Relaxed structures: Cmcm YGe(001) on Fd-3m C(110)

3 cells of YGe(001) on 8 of C(110), with [3-10] along [3-3-2]; the film is strained by +4.5% and +0.0% in the plane and −1.1% along its normal. The learned potential PET-MAD placed the film on the substrate, for up to three pairs of terminations. DFT then relaxed up to 6 Å on each side of the interface, with the rest of the substrate held and the rest of the film rigid, and the same atoms of each slab alone.

The interface (176 C, 18 Ge, 16 H and 18 Y atoms), relaxed in r2SCAN+rVV10:
228
Lattice="-7.5494 -3.5588 0 5.0329 -7.1176 0 0 0 38.4" pbc="T T F"
H -2.518 -9.48 6.519
H -0.001 -9.48 6.519
H -3.775 -7.426 6.519
H -1.259 -7.426 6.519
H 1.258 -7.426 6.519
H 3.774 -7.426 6.519
H -5.034 -5.921 6.519
H -2.518 -5.921 6.519
H -0.001 -5.921 6.519
H 2.515 -5.921 6.519
H -6.292 -3.867 6.519
H -3.775 -3.867 6.519
H -1.259 -3.867 6.519
H 1.258 -3.867 6.519
H -2.518 -2.362 6.519
H -0.001 -2.362 6.519
C -2.517 -8.879 7.43
C 0 -8.879 7.43
C -3.775 -8.026 7.43
C -1.258 -8.026 7.43
C 1.258 -8.026 7.43
C -5.033 -5.32 7.43
C -2.517 -5.32 7.43
C 0 -5.32 7.43
C 2.516 -5.32 7.43
C -6.291 -4.468 7.43
C -3.775 -4.468 7.43
C -1.258 -4.468 7.43
C 1.258 -4.468 7.43
C -2.517 -1.761 7.43
C 0 -1.761 7.43
C -1.258 -0.909 7.43
C -2.517 -9.791 8.659
C -3.775 -7.115 8.659
C -1.259 -7.115 8.659
C 1.258 -7.115 8.659
C 3.774 -7.115 8.659
C -5.033 -6.232 8.659
C -2.517 -6.232 8.659
C 0 -6.232 8.659
C 2.516 -6.232 8.659
C -6.292 -3.556 8.659
C -3.775 -3.556 8.659
C -1.259 -3.556 8.659
C 1.258 -3.556 8.659
C -5.033 -2.673 8.659
C -2.517 -2.673 8.659
C 0 -2.673 8.659
C -2.516 -8.898 9.915
C 0 -8.898 9.915
C -3.775 -8.008 9.914
C -1.259 -8.008 9.914
C 1.258 -8.008 9.914
C -5.033 -5.339 9.915
C -2.516 -5.339 9.915
C 0 -5.339 9.915
C 2.517 -5.339 9.915
C -6.292 -4.449 9.914
C -3.775 -4.449 9.914
C -1.259 -4.449 9.914
C 1.258 -4.449 9.914
C -2.516 -1.78 9.915
C 0 -1.78 9.915
C -1.259 -0.89 9.914
C -2.516 -9.787 11.169
C -3.775 -7.118 11.169
C -1.258 -7.118 11.169
C 1.258 -7.118 11.169
C 3.775 -7.118 11.169
C -5.033 -6.228 11.169
C -2.517 -6.228 11.169
C 0 -6.228 11.169
C 2.517 -6.228 11.169
C -6.291 -3.559 11.169
C -3.775 -3.559 11.169
C -1.258 -3.559 11.169
C 1.258 -3.559 11.169
C -5.033 -2.669 11.169
C -2.516 -2.669 11.169
C 0 -2.669 11.169
C -2.516 -8.897 12.427
C 0 -8.897 12.427
C -3.775 -8.007 12.427
C -1.258 -8.007 12.427
C 1.258 -8.007 12.427
C -5.033 -5.338 12.427
C -2.516 -5.338 12.427
C 0 -5.338 12.427
C 2.517 -5.338 12.427
C -6.291 -4.449 12.427
C -3.775 -4.449 12.427
C -1.258 -4.449 12.427
C 1.258 -4.449 12.427
C -2.516 -1.779 12.427
C 0 -1.779 12.427
C -1.258 -0.89 12.427
C -2.516 -9.787 13.685
C -3.775 -7.118 13.685
C -1.258 -7.118 13.685
C 1.258 -7.118 13.685
C 3.775 -7.118 13.685
C -5.033 -6.228 13.685
C -2.517 -6.228 13.685
C 0 -6.228 13.685
C 2.517 -6.228 13.685
C -6.291 -3.559 13.685
C -3.775 -3.559 13.685
C -1.258 -3.559 13.685
C 1.258 -3.559 13.685
C -5.033 -2.669 13.685
C -2.516 -2.669 13.685
C 0 -2.669 13.685
C -2.516 -8.897 14.944
C 0 -8.897 14.944
C -3.775 -8.007 14.944
C -1.258 -8.007 14.944
C 1.258 -8.007 14.944
C -5.033 -5.338 14.944
C -2.516 -5.338 14.944
C 0 -5.338 14.944
C 2.517 -5.338 14.944
C -6.291 -4.449 14.944
C -3.775 -4.449 14.944
C -1.258 -4.449 14.944
C 1.258 -4.449 14.944
C -2.516 -1.779 14.944
C 0 -1.779 14.944
C -1.258 -0.89 14.944
C -2.516 -9.787 16.202
C -3.775 -7.118 16.202
C -1.258 -7.118 16.202
C 1.258 -7.118 16.202
C 3.775 -7.118 16.202
C -5.033 -6.228 16.202
C -2.517 -6.228 16.202
C 0 -6.228 16.202
C 2.517 -6.228 16.202
C -6.291 -3.559 16.202
C -3.775 -3.559 16.202
C -1.258 -3.559 16.202
C 1.258 -3.559 16.202
C -5.033 -2.669 16.202
C -2.516 -2.669 16.202
C 0 -2.669 16.202
C -1.256 -4.453 17.445
C -2.523 -1.779 17.442
C -2.518 -8.894 17.46
C 0.002 -8.902 17.462
C -3.774 -8 17.467
C -1.257 -8.018 17.456
C 1.255 -8.008 17.459
C -5.039 -5.335 17.461
C -2.52 -5.334 17.463
C 0.005 -5.333 17.458
C 2.52 -5.332 17.459
C -3.787 -4.454 17.472
C -6.291 -4.449 17.473
C 1.262 -4.447 17.464
C 0.005 -1.781 17.466
C -1.255 -0.895 17.462
C -3.775 -7.1 18.745
C -1.265 -7.111 18.693
C 1.261 -7.096 18.716
C 3.772 -7.11 18.714
C -2.512 -6.231 18.723
C -0.01 -6.238 18.712
C 2.52 -6.235 18.71
C -3.784 -3.561 18.729
C -1.262 -3.533 18.688
C -2.525 -2.712 18.686
C -0.004 -2.674 18.731
C -2.511 -9.805 18.759
C -5.04 -6.258 18.758
C 1.249 -3.575 18.756
C -6.287 -3.541 18.756
C -5.031 -2.665 18.76
C -2.515 -1.79 19.831
C -2.518 -8.827 19.897
C 1.302 -8.057 19.938
C -3.771 -8.048 19.933
C -5.016 -5.242 19.866
C -1.272 -4.413 19.88
C -1.305 -0.963 19.941
C 0.009 -8.822 19.968
C -1.254 -8.017 19.972
C -2.475 -5.297 19.964
C -0.051 -5.287 19.959
C 2.521 -5.34 19.975
C -6.303 -4.506 20
C 1.258 -4.515 20.002
C -0.024 -1.756 19.981
C -3.775 -4.517 20.052
Ge 2.597 -6.999 21.347
Ge -1.226 -6.383 21.296
Y 0.117 -3.424 21.84
Y -3.785 -2.671 21.8
Ge -6.639 -3.938 22.045
Y -3.202 -8.262 22.156
Ge -1.049 -9.339 23.995
Ge 2.091 -4.586 24.032
Ge -2.022 -3.52 24.018
Y 3.727 -7.597 24.053
Y -0.434 -6.332 24.106
Y -4.674 -5.206 24.109
Y -3.108 -8.106 25.963
Ge 1.814 -6.337 25.996
Ge -2.39 -5.164 25.986
Ge -6.576 -3.952 25.98
Y 0.26 -3.351 26.031
Y -3.886 -2.179 25.999
Ge -1.11 -9.199 27.963
Y 3.775 -7.429 27.974
Y -0.419 -6.242 27.974
Y -4.613 -5.056 27.974
Ge 2.245 -4.454 27.963
Ge -1.949 -3.268 27.963
Ge 1.823 -6.279 29.949
Ge -2.371 -5.092 29.949
Ge -6.565 -3.906 29.949
Y -3.069 -8.064 29.989
Y 0.287 -3.319 29.989
Y -3.907 -2.133 29.989
Y 3.788 -7.348 31.888
Y -0.407 -6.161 31.888
Y -4.601 -4.975 31.888
Ge -1.159 -9.476 31.966
Ge 2.196 -4.731 31.966
Ge -1.998 -3.545 31.966

The slab of Fd-3m C(110) alone (176 C and 16 H atoms), relaxed in r2SCAN+rVV10:
192
Lattice="-7.5494 -3.5588 0 5.0329 -7.1176 0 0 0 26.88" pbc="T T F"
H -2.518 -9.48 6.792
H -0.001 -9.48 6.792
H -3.775 -7.426 6.792
H -1.259 -7.426 6.792
H 1.258 -7.426 6.792
H 3.774 -7.426 6.792
H -5.034 -5.921 6.792
H -2.518 -5.921 6.792
H -0.001 -5.921 6.792
H 2.515 -5.921 6.792
H -6.292 -3.867 6.792
H -3.775 -3.867 6.792
H -1.259 -3.867 6.792
H 1.258 -3.867 6.792
H -2.518 -2.362 6.792
H -0.001 -2.362 6.792
C -2.517 -8.879 7.703
C 0 -8.879 7.703
C -3.775 -8.026 7.704
C -1.258 -8.026 7.704
C 1.258 -8.026 7.704
C -5.033 -5.32 7.703
C -2.517 -5.32 7.703
C 0 -5.32 7.703
C 2.516 -5.32 7.703
C -6.291 -4.468 7.704
C -3.775 -4.468 7.704
C -1.258 -4.468 7.704
C 1.258 -4.468 7.704
C -2.517 -1.761 7.703
C 0 -1.761 7.703
C -1.258 -0.909 7.704
C -2.517 -9.791 8.932
C -3.775 -7.115 8.932
C -1.259 -7.115 8.932
C 1.258 -7.115 8.932
C 3.774 -7.115 8.932
C -5.033 -6.232 8.932
C -2.517 -6.232 8.932
C 0 -6.232 8.932
C 2.516 -6.232 8.932
C -6.292 -3.556 8.932
C -3.775 -3.556 8.932
C -1.259 -3.556 8.932
C 1.258 -3.556 8.932
C -5.033 -2.673 8.932
C -2.517 -2.673 8.932
C 0 -2.673 8.932
C -2.516 -8.898 10.188
C 0 -8.898 10.188
C -3.775 -8.008 10.188
C -1.259 -8.008 10.188
C 1.258 -8.008 10.188
C -5.033 -5.339 10.188
C -2.516 -5.339 10.188
C 0 -5.339 10.188
C 2.517 -5.339 10.188
C -6.292 -4.449 10.188
C -3.775 -4.449 10.188
C -1.259 -4.449 10.188
C 1.258 -4.449 10.188
C -2.516 -1.78 10.188
C 0 -1.78 10.188
C -1.259 -0.89 10.188
C -2.516 -9.787 11.442
C -3.775 -7.118 11.442
C -1.258 -7.118 11.442
C 1.258 -7.118 11.442
C 3.775 -7.118 11.442
C -5.033 -6.228 11.442
C -2.517 -6.228 11.442
C 0 -6.228 11.442
C 2.517 -6.228 11.442
C -6.291 -3.559 11.442
C -3.775 -3.559 11.442
C -1.258 -3.559 11.442
C 1.258 -3.559 11.442
C -5.033 -2.669 11.442
C -2.516 -2.669 11.442
C 0 -2.669 11.442
C -2.516 -8.897 12.701
C 0 -8.897 12.701
C -3.775 -8.007 12.701
C -1.258 -8.007 12.701
C 1.258 -8.007 12.701
C -5.033 -5.338 12.701
C -2.516 -5.338 12.701
C 0 -5.338 12.701
C 2.517 -5.338 12.701
C -6.291 -4.449 12.701
C -3.775 -4.449 12.701
C -1.258 -4.449 12.701
C 1.258 -4.449 12.701
C -2.516 -1.779 12.701
C 0 -1.779 12.701
C -1.258 -0.89 12.701
C -2.516 -9.787 13.959
C -3.775 -7.118 13.959
C -1.258 -7.118 13.959
C 1.258 -7.118 13.959
C 3.775 -7.118 13.959
C -5.033 -6.228 13.959
C -2.517 -6.228 13.959
C 0 -6.228 13.959
C 2.517 -6.228 13.959
C -6.291 -3.559 13.959
C -3.775 -3.559 13.959
C -1.258 -3.559 13.959
C 1.258 -3.559 13.959
C -5.033 -2.669 13.959
C -2.516 -2.669 13.959
C 0 -2.669 13.959
C -2.516 -8.897 15.217
C 0 -8.897 15.217
C -3.775 -8.007 15.217
C -1.258 -8.007 15.217
C 1.258 -8.007 15.217
C -5.033 -5.338 15.217
C -2.516 -5.338 15.217
C 0 -5.338 15.217
C 2.517 -5.338 15.217
C -6.291 -4.449 15.217
C -3.775 -4.449 15.217
C -1.258 -4.449 15.217
C 1.258 -4.449 15.217
C -2.516 -1.779 15.217
C 0 -1.779 15.217
C -1.258 -0.89 15.217
C -2.516 -9.787 16.475
C -3.775 -7.118 16.475
C -1.258 -7.118 16.475
C 1.258 -7.118 16.475
C 3.775 -7.118 16.475
C -5.033 -6.228 16.475
C -2.517 -6.228 16.475
C 0 -6.228 16.475
C 2.517 -6.228 16.475
C -6.291 -3.559 16.475
C -3.775 -3.559 16.475
C -1.258 -3.559 16.475
C 1.258 -3.559 16.475
C -5.033 -2.669 16.475
C -2.516 -2.669 16.475
C 0 -2.669 16.475
C -2.515 -8.894 17.729
C -0.001 -8.893 17.729
C -3.774 -8.012 17.727
C -1.259 -8.01 17.729
C 1.258 -8.011 17.729
C -5.032 -5.334 17.729
C -2.516 -5.336 17.73
C 0 -5.335 17.729
C 2.516 -5.334 17.728
C -6.292 -4.453 17.728
C -3.774 -4.451 17.729
C -1.258 -4.452 17.729
C 1.258 -4.452 17.728
C -2.517 -1.776 17.728
C -0.002 -1.776 17.728
C -1.26 -0.892 17.728
C -2.518 -9.822 19.021
C -3.776 -7.085 19.019
C -1.259 -7.083 19.021
C 1.258 -7.083 19.022
C 3.773 -7.083 19.021
C -5.033 -6.264 19.021
C -2.518 -6.266 19.021
C 0 -6.264 19.021
C 2.516 -6.263 19.02
C -6.293 -3.524 19.02
C -3.776 -3.522 19.021
C -1.259 -3.523 19.022
C 1.258 -3.524 19.02
C -5.035 -2.705 19.021
C -2.518 -2.704 19.021
C 0 -2.705 19.02
C -2.517 -8.791 20.077
C -0.002 -8.793 20.077
C -3.776 -8.114 20.077
C -1.259 -8.113 20.077
C 1.256 -8.114 20.078
C -5.034 -5.232 20.076
C -2.518 -5.235 20.076
C -0.003 -5.232 20.076
C 2.515 -5.234 20.076
C -6.293 -4.555 20.076
C -3.775 -4.554 20.076
C -1.261 -4.554 20.077
C 1.257 -4.555 20.076
C -2.518 -1.674 20.077
C -0.002 -1.676 20.078
C -1.259 -0.996 20.077

The strained slab of Cmcm YGe(001) alone (18 Ge and 18 Y atoms), relaxed in r2SCAN+rVV10:
36
Lattice="-7.5494 -3.5588 0 5.0329 -7.1176 0 0 0 23.04" pbc="T T F"
Ge 1.809 -6.215 6.511
Ge -2.385 -5.028 6.511
Ge -6.579 -3.842 6.511
Y -3.132 -8.369 6.636
Y 0.223 -3.624 6.636
Y -3.971 -2.437 6.637
Y 3.715 -7.658 8.528
Y -0.479 -6.471 8.527
Y -4.673 -5.285 8.527
Ge -1.179 -9.485 8.563
Ge 2.176 -4.74 8.563
Ge -2.018 -3.554 8.563
Y -3.118 -8.256 10.519
Ge 1.762 -6.508 10.534
Ge -2.432 -5.321 10.534
Ge -6.626 -4.135 10.534
Y 0.238 -3.511 10.519
Y -3.956 -2.325 10.519
Ge -1.159 -9.399 12.478
Y 3.726 -7.628 12.489
Y -0.468 -6.441 12.489
Y -4.662 -5.255 12.489
Ge 2.196 -4.654 12.478
Ge -1.998 -3.467 12.478
Y -3.118 -8.263 14.503
Ge 1.774 -6.478 14.464
Ge -2.42 -5.291 14.464
Ge -6.614 -4.105 14.464
Y 0.238 -3.518 14.503
Y -3.956 -2.332 14.503
Y 3.739 -7.547 16.403
Y -0.455 -6.36 16.403
Y -4.65 -5.174 16.403
Ge -1.208 -9.675 16.48
Ge 2.147 -4.93 16.48
Ge -2.047 -3.744 16.48
